Relaxed structures from a DFT study of the gas-phase ligand exchange MoCp(CO)2(NO) + AlH3 → MoH(CO)2(NO) + AlH2Cp

They can include metastable forms and fragments. Learned potentials proposed many of the starting structures.

A free molecule (2 C, 1 H, 1 Mo, 1 N and 3 O atoms, singlet), relaxed in ωB97X-D3(BJ):
8
pbc="F F F"
Mo 0.475 -0.153 -0.777
C 0.187 1.802 -0.217
O 0.009 2.876 0.126
C 0.767 -0.663 1.088
O 0.903 -0.995 2.176
H 1.232 -1.601 -1.496
N -1.225 -0.501 -0.533
O -2.347 -0.766 -0.366

The reactants' complex (1 Al, 7 C, 8 H, 1 Mo, 1 N and 3 O atoms, singlet), relaxed in ωB97X-D3(BJ):
21
pbc="F F F"
Mo 0.252 -0.662 -0.515
C -1.382 0.871 0.184
H -1.089 1.867 0.516
C -1.478 -0.285 1.014
H -1.279 -0.308 2.085
C -1.85 -1.388 0.196
H -2.031 -2.406 0.538
C -1.993 -0.911 -1.148
H -2.302 -1.501 -2.011
C -1.701 0.484 -1.145
H -1.724 1.145 -2.011
C 1.14 -0.021 -2.209
O 1.622 0.389 -3.156
C 0.833 -2.567 -0.877
O 1.144 -3.652 -1.039
N 1.622 -0.221 0.479
O 2.46 0.21 1.242
Al 2.016 2.057 1.91
H 3.321 2.417 2.746
H 1.756 2.774 0.496
H 0.664 1.706 2.708

An intermediate (1 Al, 7 C, 8 H, 1 Mo, 1 N and 3 O atoms, singlet), relaxed in ωB97X-D3(BJ):
21
pbc="F F F"
Mo 0.176 0.941 0.952
C 0.054 -0.472 -2.262
H 0.591 -0.021 -3.099
C -0.87 0.228 -1.399
H -1.29 1.216 -1.589
C -1.323 -0.667 -0.425
H -2.183 -0.523 0.229
C -0.639 -1.96 -0.631
H -1.155 -2.903 -0.413
C 0.158 -1.774 -1.841
H 0.784 -2.546 -2.294
C 1.35 1.636 2.414
O 2.002 2.048 3.257
C 0.825 2.42 -0.27
O 1.208 3.259 -0.943
N -1.183 1.921 1.569
O -2.087 2.521 1.984
Al 0.676 -1.628 0.87
H -0.105 -0.605 2.017
H 1.549 -0.277 0.326
H 1.463 -2.815 1.547
